Relaxed structures from a DFT study of Ni on Au's site at the coherent twin boundary on (111) in Au (Fm-3m)

They can include metastable forms and reference structures, such as a clean host or a free molecule. Learned potentials proposed many of the starting structures, and made any amorphous part.

A guest at one site (Au167Ni, net moment 0.3 μB), relaxed in r2SCAN:
168
Lattice="8.7494 -5.0515 0 0 10.1029 0 0 0 33.4003" pbc="T T T"
Au 5.844 -3.374 2.381
Au 1.456 -0.841 2.383
Au 4.378 -0.845 2.364
Au 7.292 -0.838 2.364
Au 0 1.682 2.383
Au 2.905 1.677 2.381
Au 5.829 1.682 2.364
Au 1.458 4.214 2.364
Au 4.372 4.207 2.364
Au 7.293 4.211 2.383
Au 0 6.748 2.381
Au 2.92 6.734 2.364
Au 2.933 -1.694 4.739
Au 0 3.387 4.739
Au 5.816 3.358 4.739
Au 7.324 -4.229 4.798
Au 5.848 -1.69 4.751
Au 1.425 0.823 4.798
Au 4.362 0.832 4.751
Au 7.289 0.858 4.751
Au 2.902 3.362 4.751
Au 1.46 5.909 4.751
Au 4.387 5.883 4.751
Au 0 8.457 4.798
Au 7.333 -2.578 7.128
Au 4.384 -2.531 7.128
Ni 0 0 7.128
Au 2.85 -0.01 7.128
Au 5.833 0 7.128
Au 1.417 2.473 7.128
Au 4.366 2.521 7.128
Au 7.316 2.588 7.128
Au 5.899 5.042 7.128
Au 0 5.062 7.128
Au 2.916 5.051 7.128
Au 1.433 7.639 7.128
Au 7.324 -4.229 9.459
Au 2.933 -1.694 9.517
Au 5.848 -1.69 9.506
Au 1.425 0.823 9.459
Au 4.362 0.832 9.506
Au 7.289 0.858 9.506
Au 0 3.387 9.517
Au 2.902 3.362 9.506
Au 5.816 3.358 9.517
Au 1.46 5.909 9.506
Au 4.387 5.883 9.506
Au 0 8.457 9.459
Au 5.844 -3.374 11.876
Au 1.456 -0.841 11.874
Au 4.378 -0.845 11.893
Au 7.292 -0.838 11.893
Au 0 1.682 11.874
Au 2.905 1.677 11.876
Au 5.829 1.682 11.893
Au 1.458 4.214 11.893
Au 4.372 4.207 11.893
Au 7.293 4.211 11.874
Au 0 6.748 11.876
Au 2.92 6.734 11.893
Au 4.378 -2.528 14.273
Au 7.293 -2.527 14.269
Au 0 0 14.264
Au 2.915 -0.001 14.269
Au 5.833 0 14.276
Au 1.457 2.525 14.269
Au 4.371 2.524 14.273
Au 7.291 2.528 14.269
Au 0 5.055 14.273
Au 2.916 5.051 14.276
Au 5.835 5.051 14.269
Au 1.458 7.579 14.269
Au 7.292 -4.21 16.655
Au 2.916 -1.684 16.657
Au 5.834 -1.684 16.659
Au 1.457 0.841 16.655
Au 4.374 0.841 16.659
Au 7.291 0.843 16.659
Au 0 3.368 16.657
Au 2.915 3.367 16.659
Au 5.833 3.368 16.657
Au 1.458 5.894 16.659
Au 4.376 5.893 16.659
Au 0 8.42 16.655
Au 5.834 -3.368 19.044
Au 1.458 -0.842 19.043
Au 4.375 -0.842 19.045
Au 7.292 -0.842 19.045
Au 0 1.684 19.043
Au 2.916 1.683 19.044
Au 5.833 1.684 19.045
Au 1.458 4.21 19.045
Au 4.375 4.209 19.045
Au 7.291 4.21 19.043
Au 0 6.736 19.044
Au 2.917 6.736 19.045
Au 4.375 -2.526 21.431
Au 7.291 -2.526 21.431
Au 0 0 21.43
Au 2.916 0 21.431
Au 5.833 0 21.431
Au 1.458 2.526 21.431
Au 4.374 2.525 21.431
Au 7.291 2.526 21.431
Au 0 5.052 21.431
Au 2.916 5.051 21.431
Au 5.833 5.051 21.431
Au 1.458 7.577 21.431
Au 7.291 -4.21 23.828
Au 2.916 -1.684 23.828
Au 5.833 -1.684 23.828
Au 1.458 0.842 23.828
Au 4.375 0.842 23.828
Au 7.291 0.842 23.828
Au 0 3.367 23.828
Au 2.916 3.368 23.828
Au 5.833 3.368 23.828
Au 1.458 5.893 23.828
Au 4.375 5.893 23.828
Au 0 8.419 23.828
Au 4.375 -2.526 26.225
Au 7.291 -2.526 26.226
Au 0 0 26.227
Au 2.916 0 26.226
Au 5.833 0 26.226
Au 1.458 2.526 26.226
Au 4.374 2.525 26.225
Au 7.291 2.526 26.226
Au 0 5.052 26.225
Au 2.916 5.051 26.226
Au 5.833 5.051 26.226
Au 1.458 7.577 26.226
Au 5.834 -3.368 28.613
Au 1.458 -0.842 28.613
Au 4.375 -0.842 28.612
Au 7.292 -0.842 28.612
Au 0 1.684 28.613
Au 2.916 1.683 28.613
Au 5.833 1.684 28.612
Au 1.458 4.21 28.612
Au 4.375 4.209 28.612
Au 7.291 4.21 28.613
Au 0 6.736 28.613
Au 2.917 6.736 28.612
Au 7.292 -4.21 31.002
Au 2.916 -1.684 31
Au 5.834 -1.684 30.998
Au 1.457 0.841 31.002
Au 4.374 0.841 30.998
Au 7.291 0.843 30.998
Au 0 3.368 31
Au 2.915 3.367 30.998
Au 5.833 3.368 31
Au 1.458 5.894 30.998
Au 4.376 5.893 30.998
Au 0 8.42 31.002
Au 4.378 -2.528 33.384
Au 7.293 -2.527 33.388
Au 0 0 33.392
Au 2.915 -0.001 33.388
Au 5.833 0 33.381
Au 1.457 2.525 33.388
Au 4.371 2.524 33.384
Au 7.291 2.528 33.388
Au 0 5.055 33.384
Au 2.916 5.051 33.381
Au 5.835 5.051 33.388
Au 1.458 7.579 33.388

A guest at one site (Au167Ni, net moment 0.3 μB), relaxed in r2SCAN:
168
Lattice="8.7494 -5.0515 0 0 10.1029 0 0 0 33.4003" pbc="T T T"
Au 7.302 -2.532 -0.002
Au 0.002 0.001 -0.001
Au 2.915 0.001 -0.001
Au 1.458 2.524 -0.001
Au 4.364 2.52 -0.002
Au 1.458 7.589 -0.002
Au 4.39 -0.851 2.356
Au 1.458 -0.803 2.415
Au 7.306 -0.849 2.37
Au 0.034 1.664 2.415
Au 2.883 1.664 2.415
Au 5.82 1.674 2.37
Au 8.748 1.7 2.37
Au 1.458 4.227 2.356
Au 4.36 4.203 2.37
Au 7.276 4.201 2.356
Au 5.846 6.726 2.37
Au 2.918 6.751 2.37
Au 7.353 -4.21 4.734
Au 5.834 -1.684 4.734
Au 2.886 -1.63 4.734
Ni 1.458 0.842 4.726
Au 4.312 0.841 4.734
Au 7.291 0.842 4.733
Au 0.032 3.314 4.734
Au 2.885 3.314 4.734
Au 5.832 3.367 4.734
Au 1.458 5.895 4.734
Au 4.375 5.893 4.733
Au 0.031 8.473 4.734
Au 7.275 -2.517 7.125
Au 0.034 0.02 7.064
Au 2.882 0.02 7.064
Au 5.819 0.009 7.109
Au 8.748 -0.016 7.109
Au 1.458 2.486 7.064
Au 4.39 2.535 7.125
Au 7.306 2.533 7.109
Au 2.918 5.035 7.109
Au 5.846 5.06 7.109
Au 1.458 7.559 7.125
Au 4.36 7.584 7.109
Au 7.297 -4.214 9.499
Au 2.917 -1.677 9.499
Au 5.832 -1.683 9.507
Au 1.458 0.842 9.494
Au 4.369 0.838 9.499
Au 7.291 0.842 9.501
Au 0.006 3.365 9.499
Au 2.91 3.365 9.499
Au 5.834 3.368 9.507
Au 1.458 5.892 9.507
Au 4.375 5.893 9.501
Au -0.001 8.426 9.499
Au 5.833 -3.368 11.888
Au 1.458 -0.841 11.886
Au 4.374 -0.842 11.889
Au 7.292 -0.842 11.888
Au 0 1.684 11.886
Au 2.916 1.684 11.886
Au 5.833 1.683 11.888
Au 1.458 4.209 11.889
Au 4.374 4.21 11.888
Au 7.291 4.21 11.889
Au 0 6.735 11.888
Au 2.917 6.735 11.888
Au 4.374 -2.526 14.276
Au 7.292 -2.526 14.274
Au 0 0 14.274
Au 2.916 0 14.274
Au 5.833 0.001 14.276
Au 1.458 2.526 14.274
Au 4.374 2.526 14.274
Au 7.292 2.526 14.276
Au 0 5.051 14.276
Au 2.917 5.051 14.276
Au 5.833 5.052 14.276
Au 1.458 7.578 14.274
Au 7.291 -4.209 16.662
Au 2.916 -1.684 16.662
Au 5.833 -1.684 16.661
Au 1.458 0.842 16.66
Au 4.374 0.842 16.662
Au 7.291 0.842 16.663
Au 0 3.367 16.662
Au 2.916 3.367 16.662
Au 5.833 3.368 16.661
Au 1.458 5.894 16.661
Au 4.375 5.893 16.663
Au 0 8.419 16.662
Au 5.833 -3.367 19.049
Au 1.458 -0.841 19.049
Au 4.375 -0.842 19.048
Au 7.291 -0.842 19.049
Au 0.001 1.684 19.049
Au 2.916 1.684 19.049
Au 5.833 1.684 19.049
Au 1.458 4.21 19.048
Au 4.375 4.209 19.049
Au 7.291 4.209 19.048
Au 0 6.735 19.049
Au 2.916 6.735 19.049
Au 4.374 -2.526 21.435
Au 7.291 -2.526 21.435
Au 0 0 21.435
Au 2.917 0 21.435
Au 5.833 0 21.435
Au 1.458 2.526 21.435
Au 4.374 2.526 21.435
Au 7.291 2.526 21.435
Au 0 5.051 21.435
Au 2.917 5.051 21.435
Au 5.833 5.052 21.435
Au 1.458 7.577 21.435
Au 7.291 -4.21 23.833
Au 2.916 -1.684 23.833
Au 5.833 -1.684 23.832
Au 1.458 0.842 23.833
Au 4.375 0.842 23.833
Au 7.291 0.842 23.833
Au 0 3.368 23.833
Au 2.916 3.368 23.833
Au 5.833 3.367 23.832
Au 1.458 5.894 23.832
Au 4.375 5.893 23.833
Au 0 8.419 23.833
Au 4.375 -2.525 26.23
Au 7.292 -2.526 26.231
Au 0 0 26.231
Au 2.916 0 26.231
Au 5.833 0 26.23
Au 1.458 2.526 26.231
Au 4.374 2.525 26.231
Au 7.291 2.526 26.23
Au 0 5.052 26.23
Au 2.916 5.052 26.23
Au 5.833 5.051 26.23
Au 1.458 7.578 26.231
Au 5.834 -3.368 28.616
Au 1.458 -0.841 28.619
Au 4.375 -0.842 28.618
Au 7.292 -0.842 28.616
Au 0.001 1.683 28.619
Au 2.916 1.683 28.619
Au 5.832 1.683 28.616
Au 1.458 4.21 28.618
Au 4.374 4.209 28.616
Au 7.291 4.21 28.618
Au 0 6.736 28.616
Au 2.917 6.736 28.616
Au 7.293 -4.21 31.006
Au 2.916 -1.682 31.006
Au 5.836 -1.686 31.002
Au 1.458 0.842 31.01
Au 4.373 0.841 31.006
Au 7.291 0.842 30.999
Au 0.001 3.367 31.006
Au 2.915 3.367 31.006
Au 5.83 3.366 31.002
Au 1.458 5.897 31.002
Au 4.375 5.893 30.999
Au 0 8.421 31.006
Au 4.379 -2.528 33.383
Au 5.837 -0.002 33.383
Au 7.287 2.524 33.383
Au 5.829 5.049 33.383
Au 0 5.056 33.383
Au 2.916 5.056 33.383

A guest at one site (Au167Ni, net moment 0.3 μB), relaxed in r2SCAN:
168
Lattice="8.7494 -5.0515 0 0 10.1029 0 0 0 33.4003" pbc="T T T"
Au 2.916 0.039 0.033
Au 1.492 2.506 0.033
Au 4.341 2.506 0.033
Au 5.833 -3.368 2.352
Au 1.489 -0.788 2.352
Au 4.344 -0.788 2.352
Au 7.291 -0.842 2.352
Au 0.062 1.684 2.352
Ni 2.916 1.684 2.353
Au 5.771 1.684 2.352
Au 1.49 4.156 2.352
Au 4.343 4.156 2.352
Au 7.291 4.209 2.352
Au 0 6.735 2.352
Au 2.916 6.736 2.352
Au 7.304 -4.2 4.715
Au 5.818 -1.677 4.715
Au 8.735 -1.675 4.73
Au 1.492 0.862 4.672
Au 4.34 0.862 4.672
Au 7.278 0.851 4.715
Au 2.916 3.328 4.672
Au 5.848 3.376 4.73
Au 1.457 5.878 4.715
Au 4.376 5.878 4.715
Au 0.014 8.426 4.715
Au 2.916 8.402 4.73
Au 7.288 -2.524 7.115
Au 0.009 0.005 7.098
Au 2.916 0.002 7.099
Au 5.824 0.005 7.098
Au 8.746 0.002 7.115
Au 1.46 2.525 7.099
Au 4.373 2.525 7.099
Au 7.294 2.528 7.115
Au 2.916 5.041 7.098
Au 5.836 5.053 7.115
Au 1.459 7.574 7.115
Au 4.374 7.574 7.115
Au 7.292 -4.211 9.506
Au 2.916 -1.682 9.506
Au 5.833 -1.682 9.506
Au 1.459 0.842 9.501
Au 4.374 0.842 9.501
Au 7.29 0.841 9.506
Au 0.001 3.367 9.506
Au 2.916 3.367 9.501
Au 5.832 3.367 9.506
Au 1.46 5.893 9.506
Au 4.373 5.893 9.506
Au 0 8.42 9.506
Au 5.833 -3.368 11.894
Au 1.458 -0.842 11.891
Au 4.375 -0.842 11.891
Au 7.292 -0.842 11.893
Au 0 1.683 11.891
Au 2.916 1.684 11.89
Au 5.833 1.683 11.891
Au 1.459 4.21 11.891
Au 4.374 4.21 11.891
Au 7.291 4.209 11.893
Au 0 6.735 11.894
Au 2.916 6.736 11.893
Au 4.375 -2.525 14.279
Au 7.292 -2.526 14.279
Au 0 0 14.279
Au 2.916 0 14.278
Au 5.833 0 14.279
Au 1.458 2.526 14.278
Au 4.375 2.526 14.278
Au 7.29 2.525 14.279
Au 0.001 5.051 14.279
Au 2.916 5.051 14.279
Au 5.832 5.051 14.279
Au 1.458 7.578 14.279
Au 7.291 -4.21 16.666
Au 2.916 -1.684 16.666
Au 5.833 -1.684 16.666
Au 1.459 0.842 16.665
Au 4.374 0.842 16.665
Au 7.291 0.842 16.666
Au 0 3.368 16.666
Au 2.916 3.367 16.665
Au 5.833 3.368 16.666
Au 1.458 5.893 16.666
Au 4.374 5.893 16.666
Au 0 8.419 16.666
Au 5.833 -3.368 19.053
Au 1.458 -0.842 19.052
Au 4.375 -0.842 19.052
Au 7.291 -0.842 19.053
Au 0 1.684 19.052
Au 2.916 1.684 19.052
Au 5.833 1.684 19.052
Au 1.459 4.21 19.052
Au 4.374 4.21 19.052
Au 7.291 4.209 19.053
Au 0 6.735 19.053
Au 2.916 6.736 19.053
Au 4.375 -2.525 21.439
Au 7.291 -2.526 21.439
Au 0 0 21.439
Au 2.916 0 21.439
Au 5.833 0 21.439
Au 1.459 2.526 21.439
Au 4.374 2.526 21.439
Au 7.291 2.526 21.439
Au 0 5.051 21.439
Au 2.916 5.052 21.439
Au 5.833 5.051 21.439
Au 1.458 7.577 21.439
Au 7.291 -4.21 23.836
Au 2.916 -1.683 23.837
Au 5.833 -1.684 23.836
Au 1.458 0.842 23.837
Au 4.375 0.842 23.837
Au 7.291 0.841 23.836
Au 0 3.367 23.837
Au 2.916 3.368 23.837
Au 5.832 3.367 23.837
Au 1.459 5.894 23.836
Au 4.374 5.894 23.836
Au 0 8.419 23.836
Au 4.375 -2.525 26.234
Au 7.292 -2.526 26.234
Au 0 0 26.235
Au 2.916 0.001 26.237
Au 5.833 0 26.235
Au 1.459 2.525 26.237
Au 4.374 2.525 26.237
Au 7.29 2.525 26.234
Au 0.001 5.051 26.234
Au 2.916 5.051 26.235
Au 5.832 5.051 26.234
Au 1.458 7.578 26.234
Au 5.833 -3.368 28.617
Au 1.458 -0.84 28.623
Au 4.374 -0.84 28.623
Au 7.294 -0.844 28.619
Au 0.002 1.683 28.623
Au 2.916 1.684 28.627
Au 5.831 1.683 28.623
Au 1.46 4.209 28.623
Au 4.373 4.209 28.623
Au 7.288 4.208 28.619
Au 0 6.735 28.617
Au 2.916 6.739 28.619
Au 2.916 -1.672 31.017
Au 5.837 -1.686 31
Au 1.46 0.843 31.018
Au 4.373 0.843 31.018
Au 7.295 0.839 31
Au 0.011 3.362 31.017
Au 2.916 3.365 31.018
Au 5.822 3.362 31.017
Au 8.745 3.366 31
Au 1.459 5.898 31
Au 4.374 5.898 31
Au 7.287 5.891 31
Au 4.376 -2.51 33.388
Au 7.304 -2.535 33.388
Au 5.848 -0.009 33.374
Au 7.278 2.516 33.388
Au 0.015 5.045 33.388
Au 5.818 5.045 33.388
Au 8.734 5.043 33.374
Au 2.916 5.069 33.374
Au 1.457 7.593 33.388

A guest at one site (Au167Ni, net moment 0.3 μB), relaxed in r2SCAN:
168
Lattice="8.7494 -5.0515 0 0 10.1029 0 0 0 33.4003" pbc="T T T"
Au 5.818 -3.359 2.348
Au 7.29 -0.858 2.333
Au 1.424 -0.822 2.289
Au 4.362 -0.833 2.333
Au 0 1.644 2.289
Au 2.931 1.692 2.348
Au 5.847 1.69 2.333
Au 1.46 4.194 2.333
Au 4.388 4.219 2.333
Au 7.325 4.229 2.289
Au 0 6.718 2.348
Au 2.902 6.742 2.333
Au 7.293 -4.211 4.705
Au 2.906 -1.678 4.705
Au 5.829 -1.682 4.721
Au 1.456 0.841 4.705
Au 4.378 0.844 4.721
Au 7.292 0.837 4.721
Au 0 3.355 4.705
Au 2.92 3.37 4.721
Au 5.844 3.374 4.705
Au 1.458 5.889 4.721
Au 4.371 5.896 4.721
Au 0 8.421 4.705
Au 4.373 -2.525 7.113
Au 7.292 -2.527 7.109
Au 0 0 7.106
Au 2.915 0 7.109
Au 5.833 0 7.115
Au 1.458 2.525 7.109
Au 4.377 2.527 7.113
Au 7.292 2.527 7.109
Au 0 5.049 7.113
Au 2.916 5.051 7.115
Au 5.834 5.052 7.109
Au 1.458 7.578 7.109
Au 7.292 -4.21 9.507
Au 2.916 -1.684 9.509
Au 5.834 -1.684 9.51
Au 1.458 0.842 9.507
Au 4.374 0.842 9.51
Au 7.291 0.843 9.51
Au 0 3.367 9.509
Au 2.916 3.367 9.51
Au 5.833 3.368 9.509
Au 1.458 5.894 9.51
Au 4.375 5.893 9.51
Au 0 8.42 9.507
Au 5.833 -3.368 11.896
Au 1.458 -0.842 11.895
Au 4.374 -0.842 11.896
Au 7.292 -0.842 11.896
Au 0 1.684 11.895
Au 2.916 1.684 11.896
Au 5.833 1.684 11.896
Au 1.458 4.21 11.896
Au 4.375 4.209 11.896
Au 7.291 4.21 11.895
Au 0 6.736 11.896
Au 2.917 6.736 11.896
Au 4.375 -2.526 14.284
Au 7.291 -2.526 14.283
Au 0 0 14.282
Au 2.916 0 14.283
Au 5.833 0 14.282
Au 1.458 2.526 14.283
Au 4.374 2.526 14.284
Au 7.291 2.526 14.283
Au 0 5.052 14.284
Au 2.916 5.051 14.282
Au 5.833 5.051 14.283
Au 1.458 7.577 14.283
Au 7.291 -4.21 16.669
Au 2.916 -1.684 16.67
Au 5.833 -1.684 16.67
Au 1.458 0.842 16.669
Au 4.375 0.841 16.67
Au 7.291 0.842 16.67
Au 0 3.367 16.67
Au 2.916 3.368 16.67
Au 5.833 3.368 16.67
Au 1.459 5.894 16.67
Au 4.375 5.893 16.67
Au 0 8.419 16.669
Au 5.833 -3.368 19.056
Au 1.458 -0.842 19.057
Au 4.375 -0.842 19.057
Au 7.292 -0.842 19.057
Au 0 1.683 19.057
Au 2.917 1.684 19.056
Au 5.833 1.684 19.057
Au 1.458 4.21 19.057
Au 4.375 4.209 19.057
Au 7.291 4.21 19.057
Au 0 6.735 19.056
Au 2.917 6.736 19.057
Au 4.375 -2.526 21.444
Au 7.291 -2.526 21.443
Au 0 0 21.445
Au 2.916 0 21.443
Au 5.833 0 21.442
Au 1.458 2.525 21.443
Au 4.375 2.526 21.444
Au 7.291 2.526 21.443
Au 0 5.052 21.444
Au 2.916 5.051 21.442
Au 5.833 5.051 21.443
Au 1.458 7.578 21.443
Au 7.292 -4.21 23.843
Au 2.916 -1.684 23.842
Au 5.834 -1.684 23.84
Au 1.458 0.842 23.843
Au 4.374 0.842 23.84
Au 7.291 0.843 23.84
Au 0 3.368 23.842
Au 2.916 3.367 23.84
Au 5.833 3.368 23.842
Au 1.458 5.894 23.84
Au 4.375 5.893 23.84
Au 0 8.42 23.843
Au 4.378 -2.528 26.237
Au 7.292 -2.527 26.241
Au 0 0 26.245
Au 2.915 -0.001 26.241
Au 5.833 0 26.235
Au 1.457 2.525 26.241
Au 4.371 2.524 26.237
Au 7.291 2.527 26.241
Au 0 5.055 26.237
Au 2.916 5.051 26.235
Au 5.834 5.051 26.241
Au 1.458 7.579 26.241
Au 5.844 -3.374 28.634
Au 1.456 -0.841 28.635
Au 4.378 -0.844 28.618
Au 7.292 -0.837 28.618
Au 0 1.681 28.635
Au 2.906 1.678 28.634
Au 5.829 1.682 28.618
Au 1.458 4.214 28.618
Au 4.371 4.207 28.618
Au 7.293 4.211 28.635
Au 0 6.748 28.634
Au 2.92 6.733 28.618
Au 2.931 -1.692 30.992
Au 5.848 -1.69 31.006
Au 4.362 0.833 31.006
Au 7.29 0.858 31.006
Au 0 3.385 30.992
Au 2.902 3.361 31.006
Au 5.818 3.359 30.992
Au 1.46 5.909 31.006
Au 4.388 5.884 31.006
Au 7.325 -4.229 31.051
Au 1.424 0.822 31.051
Au 0 8.458 31.051
Au 7.322 -2.579 33.37
Au 4.375 -2.526 33.37
Ni 0 0 33.369
Au 2.854 0 33.37
Au 5.833 0 33.37
Au 1.427 2.472 33.37
Au 4.375 2.526 33.37
Au 7.322 2.58 33.37
Au 0 5.052 33.37
Au 2.916 5.051 33.37
Au 5.895 5.051 33.37
Au 1.427 7.631 33.37
